Relaxed surfaces of Mn3Co4Ge (I4/mmm)

Miller indices refer to the conventional cell with roughly a = 4.0 Å, c = 11.5 Å. A slab's termination, or an adsorbate's site, needn't be the most stable one. Unless it was free, the lattice is the bulk crystal's, which may come from another functional.

A (114) slab (20 Co, 5 Ge and 15 Mn atoms, net moment 77.1 μB), relaxed in r2SCAN:
40
Lattice="5.6802 0 0 2.8401 8.0447 0 0 0 22.3408" pbc="T T F"
Co 1.465 0.047 7.097
Co 4.215 0.047 7.097
Co 1.468 4.008 7.085
Co 4.212 4.008 7.085
Mn 5.68 6.015 7.15
Ge 2.84 2.028 7.221
Mn 5.68 2.031 7.173
Mn 2.84 6.099 7.171
Mn 2.84 4.038 9.136
Mn 5.68 4.056 9.12
Co 4.255 6.059 9.142
Co 7.106 6.059 9.142
Mn 2.84 0.012 9.154
Ge 5.68 0.023 9.174
Co 1.419 2.028 9.165
Co 4.262 2.028 9.165
Co 1.424 0.029 11.186
Co 4.256 0.029 11.186
Mn 5.68 2.031 11.166
Mn 2.84 2.05 11.175
Co 4.264 4.052 11.155
Co 7.096 4.052 11.155
Mn 2.84 6.063 11.17
Ge 5.68 6.063 11.17
Mn 2.84 0.025 13.22
Mn 5.68 0.043 13.204
Co 1.422 2.053 13.176
Co 4.259 2.053 13.176
Ge 2.84 4.058 13.167
Mn 5.68 4.069 13.187
Co 4.255 6.067 13.199
Co 7.106 6.067 13.199
Ge 5.68 2.053 15.12
Mn 2.84 2.05 15.168
Co 4.305 4.034 15.244
Co 7.055 4.034 15.244
Mn 2.84 6.027 15.17
Mn 5.68 6.111 15.191
Co 1.372 0.073 15.256
Co 4.308 0.073 15.256

A (114) slab with O added as an adsorbate (40 Co, 10 Ge, 30 Mn and 1 O atoms, net moment 152.6 μB), relaxed in r2SCAN with the first 48 atoms held:
81
Lattice="2.8401 8.0447 0 -11.3603 0 0 0 0 22.3408" pbc="T T F"
Co -9.895 0.047 5.847
Co -7.145 0.047 5.847
Co -4.215 0.047 5.847
Co -1.465 0.047 5.847
Co -9.892 4.008 5.835
Co -7.148 4.008 5.835
Co -4.212 4.008 5.835
Co -1.468 4.008 5.835
Mn -5.68 2.031 5.923
Mn 0 2.031 5.923
Mn -5.68 6.015 5.9
Mn 0 6.015 5.9
Mn -8.52 6.099 5.921
Mn -2.84 6.099 5.921
Ge -8.52 2.028 5.971
Ge -2.84 2.028 5.971
Mn -8.52 0.012 7.904
Ge -5.68 0.023 7.924
Mn -2.84 0.012 7.904
Ge 0 0.023 7.924
Co -9.942 2.028 7.915
Co -7.099 2.028 7.915
Co -4.262 2.028 7.915
Co -1.419 2.028 7.915
Mn -8.52 4.038 7.886
Mn -2.84 4.038 7.886
Mn -5.68 4.056 7.87
Mn 0 4.056 7.87
Co -7.106 6.059 7.892
Co -4.255 6.059 7.892
Co -1.425 6.059 7.892
Co 1.425 6.059 7.892
Co -9.936 0.029 9.936
Co -7.104 0.029 9.936
Co -4.256 0.029 9.936
Co -1.424 0.029 9.936
Mn -5.68 2.031 9.916
Mn 0 2.031 9.916
Mn -8.52 2.05 9.925
Mn -2.84 2.05 9.925
Co -7.096 4.052 9.905
Co -4.264 4.052 9.905
Co -1.416 4.052 9.905
Co 1.416 4.052 9.905
Mn -8.52 6.063 9.92
Ge -5.68 6.063 9.92
Mn -2.84 6.063 9.92
Ge 0 6.063 9.92
Co -9.937 2.056 11.926
Co -7.103 2.052 11.934
Co -4.26 2.052 11.925
Co -1.415 2.05 11.924
Ge -8.523 4.061 11.921
Mn -5.675 4.063 11.925
Ge -2.832 4.055 11.915
Mn -0.001 4.07 11.93
Co -7.105 6.06 11.94
Co -1.427 6.067 11.946
Mn -8.516 0.021 11.968
Mn -5.683 0.045 11.956
Mn -2.842 0.025 11.97
Mn 0.003 0.039 11.953
Co -4.258 6.067 11.958
Co 1.429 6.072 11.958
Mn -8.521 2.048 13.924
Mn -2.838 2.047 13.919
Ge 0.005 2.023 13.877
Ge -5.68 2.072 13.895
Mn -8.523 6.011 13.936
Mn -2.832 6.021 13.928
Mn -0.013 6.118 13.946
Co -9.974 0.027 14.003
Co -7.059 0.061 13.998
Co -4.317 0.094 13.995
Co -1.374 0.06 13.999
Co -4.288 4.028 13.962
Co -1.362 4.021 13.984
Co 1.361 4.033 13.96
Co -7.048 4.061 13.999
Mn -5.671 6.094 13.954
O -7.088 5.703 15.076

A (114) slab with O added as an adsorbate (40 Co, 10 Ge, 30 Mn and 1 O atoms, net moment 154.3 μB), relaxed in r2SCAN with the first 48 atoms held:
81
Lattice="2.8401 8.0447 0 -11.3603 0 0 0 0 22.3408" pbc="T T F"
Co -9.895 0.047 5.847
Co -7.145 0.047 5.847
Co -4.215 0.047 5.847
Co -1.465 0.047 5.847
Co -9.892 4.008 5.835
Co -7.148 4.008 5.835
Co -4.212 4.008 5.835
Co -1.468 4.008 5.835
Mn -5.68 2.031 5.923
Mn 0 2.031 5.923
Mn -5.68 6.015 5.9
Mn 0 6.015 5.9
Mn -8.52 6.099 5.921
Mn -2.84 6.099 5.921
Ge -8.52 2.028 5.971
Ge -2.84 2.028 5.971
Mn -8.52 0.012 7.904
Ge -5.68 0.023 7.924
Mn -2.84 0.012 7.904
Ge 0 0.023 7.924
Co -9.942 2.028 7.915
Co -7.099 2.028 7.915
Co -4.262 2.028 7.915
Co -1.419 2.028 7.915
Mn -8.52 4.038 7.886
Mn -2.84 4.038 7.886
Mn -5.68 4.056 7.87
Mn 0 4.056 7.87
Co -7.106 6.059 7.892
Co -4.255 6.059 7.892
Co -1.425 6.059 7.892
Co 1.425 6.059 7.892
Co -9.936 0.029 9.936
Co -7.104 0.029 9.936
Co -4.256 0.029 9.936
Co -1.424 0.029 9.936
Mn -5.68 2.031 9.916
Mn 0 2.031 9.916
Mn -8.52 2.05 9.925
Mn -2.84 2.05 9.925
Co -7.096 4.052 9.905
Co -4.264 4.052 9.905
Co -1.416 4.052 9.905
Co 1.416 4.052 9.905
Mn -8.52 6.063 9.92
Ge -5.68 6.063 9.92
Mn -2.84 6.063 9.92
Ge 0 6.063 9.92
Co -9.941 2.052 11.924
Co -7.1 2.051 11.927
Co -4.255 2.053 11.935
Co -1.424 2.053 11.932
Ge -8.519 4.056 11.914
Ge -2.842 4.053 11.853
Mn -0.002 4.066 11.948
Co -7.104 6.066 11.946
Co 1.425 6.066 11.947
Mn -8.52 0.028 11.971
Mn -5.679 0.043 11.96
Mn -2.841 0.022 11.971
Mn 0 0.045 11.95
Mn -5.678 4.066 11.951
Co -4.252 6.059 11.964
Co -1.433 6.056 11.967
Mn -2.832 2.015 13.927
Mn -8.528 2.055 13.923
Ge -5.688 2.083 13.879
Ge 0.008 2.083 13.879
Mn -8.514 6.027 13.919
Mn -2.851 6.099 13.946
Mn 0.016 6.119 13.947
Co -10.003 0.092 13.996
Co -7.051 0.098 14.005
Co -4.312 0.082 14.011
Co -1.354 0.074 14.002
Co -7.065 4.038 13.991
Co 1.384 4.039 13.989
Co -4.297 4.06 14.045
Co -1.385 4.062 14.045
Mn -5.697 6.134 13.953
O -2.84 4.58 15.099

A (114) slab with O added as an adsorbate (40 Co, 10 Ge, 30 Mn and 1 O atoms, net moment 154.2 μB), relaxed in r2SCAN with the first 48 atoms held:
81
Lattice="2.8401 8.0447 0 -11.3603 0 0 0 0 22.3408" pbc="T T F"
Co -9.895 0.047 5.847
Co -7.145 0.047 5.847
Co -4.215 0.047 5.847
Co -1.465 0.047 5.847
Co -9.892 4.008 5.835
Co -7.148 4.008 5.835
Co -4.212 4.008 5.835
Co -1.468 4.008 5.835
Mn -5.68 2.031 5.923
Mn 0 2.031 5.923
Mn -5.68 6.015 5.9
Mn 0 6.015 5.9
Mn -8.52 6.099 5.921
Mn -2.84 6.099 5.921
Ge -8.52 2.028 5.971
Ge -2.84 2.028 5.971
Mn -8.52 0.012 7.904
Ge -5.68 0.023 7.924
Mn -2.84 0.012 7.904
Ge 0 0.023 7.924
Co -9.942 2.028 7.915
Co -7.099 2.028 7.915
Co -4.262 2.028 7.915
Co -1.419 2.028 7.915
Mn -8.52 4.038 7.886
Mn -2.84 4.038 7.886
Mn -5.68 4.056 7.87
Mn 0 4.056 7.87
Co -7.106 6.059 7.892
Co -4.255 6.059 7.892
Co -1.425 6.059 7.892
Co 1.425 6.059 7.892
Co -9.936 0.029 9.936
Co -7.104 0.029 9.936
Co -4.256 0.029 9.936
Co -1.424 0.029 9.936
Mn -5.68 2.031 9.916
Mn 0 2.031 9.916
Mn -8.52 2.05 9.925
Mn -2.84 2.05 9.925
Co -7.096 4.052 9.905
Co -4.264 4.052 9.905
Co -1.416 4.052 9.905
Co 1.416 4.052 9.905
Mn -8.52 6.063 9.92
Ge -5.68 6.063 9.92
Mn -2.84 6.063 9.92
Ge 0 6.063 9.92
Mn -8.519 0.028 11.923
Co -1.419 2.048 11.926
Co -9.939 2.057 11.927
Co -7.102 2.059 11.928
Co -4.261 2.051 11.927
Ge -8.522 4.061 11.913
Mn -5.68 4.07 11.933
Ge -2.839 4.051 11.917
Mn -0.001 4.066 11.93
Co -1.43 6.062 11.948
Co 1.427 6.065 11.949
Mn -5.681 0.041 11.968
Mn -2.842 0.022 11.967
Mn 0.001 0.041 11.966
Co -7.1 6.067 11.961
Co -4.257 6.066 11.959
Ge -5.682 2.022 13.874
Mn -2.835 2.044 13.923
Ge 0.001 2.02 13.874
Mn -8.527 2.095 13.913
Mn -8.531 6.016 13.927
Mn -2.829 5.999 13.933
Mn -0.008 6.106 13.941
Co -4.303 0.067 14.005
Co -1.378 0.066 14.004
Co -7.047 4.027 13.992
Co -4.311 4.011 13.984
Co -1.36 4.012 13.985
Co 1.357 4.03 13.99
Mn -5.67 6.043 13.963
Co -9.965 0.04 14.053
Co -7.074 0.042 14.054
O -5.679 7.544 15.102

A (114) slab (40 Co, 10 Ge and 30 Mn atoms, net moment 154.3 μB), relaxed in r2SCAN with the first 48 atoms held:
80
Lattice="2.8401 8.0447 0 -11.3603 0 0 0 0 22.3408" pbc="T T F"
Co -9.895 0.047 5.847
Co -7.145 0.047 5.847
Co -4.215 0.047 5.847
Co -1.465 0.047 5.847
Co -9.892 4.008 5.835
Co -7.148 4.008 5.835
Co -4.212 4.008 5.835
Co -1.468 4.008 5.835
Mn -5.68 2.031 5.923
Mn 0 2.031 5.923
Mn -5.68 6.015 5.9
Mn 0 6.015 5.9
Mn -8.52 6.099 5.921
Mn -2.84 6.099 5.921
Ge -8.52 2.028 5.971
Ge -2.84 2.028 5.971
Mn -8.52 0.012 7.904
Ge -5.68 0.023 7.924
Mn -2.84 0.012 7.904
Ge 0 0.023 7.924
Co -9.942 2.028 7.915
Co -7.099 2.028 7.915
Co -4.262 2.028 7.915
Co -1.419 2.028 7.915
Mn -8.52 4.038 7.886
Mn -2.84 4.038 7.886
Mn -5.68 4.056 7.87
Mn 0 4.056 7.87
Co -7.106 6.059 7.892
Co -4.255 6.059 7.892
Co -1.425 6.059 7.892
Co 1.425 6.059 7.892
Co -9.936 0.029 9.936
Co -7.104 0.029 9.936
Co -4.256 0.029 9.936
Co -1.424 0.029 9.936
Mn -5.68 2.031 9.916
Mn 0 2.031 9.916
Mn -8.52 2.05 9.925
Mn -2.84 2.05 9.925
Co -7.096 4.052 9.905
Co -4.264 4.052 9.905
Co -1.416 4.052 9.905
Co 1.416 4.052 9.905
Mn -8.52 6.063 9.92
Ge -5.68 6.063 9.92
Mn -2.84 6.063 9.92
Ge 0 6.063 9.92
Co -9.938 2.052 11.926
Co -7.101 2.051 11.926
Co -4.258 2.052 11.927
Co -1.422 2.052 11.926
Ge -8.52 4.058 11.917
Mn -5.68 4.071 11.938
Ge -2.841 4.057 11.918
Mn 0 4.07 11.938
Co -7.106 6.068 11.949
Co -4.255 6.068 11.949
Co -1.427 6.066 11.95
Co 1.426 6.069 11.949
Mn -8.52 0.025 11.97
Mn -5.68 0.044 11.954
Mn -2.84 0.025 11.97
Mn 0 0.044 11.953
Mn -2.84 2.05 13.918
Mn -8.521 2.051 13.918
Ge -5.68 2.06 13.871
Ge 0 2.06 13.87
Mn -8.52 6.029 13.917
Mn -2.842 6.033 13.915
Mn -5.681 6.117 13.945
Mn 0.001 6.115 13.943
Co -9.994 0.077 14.003
Co -7.048 0.077 14.006
Co -4.312 0.074 14.006
Co -1.367 0.075 14.005
Co -7.057 4.036 13.997
Co -4.302 4.038 13.997
Co -1.379 4.039 13.999
Co 1.377 4.036 13.995
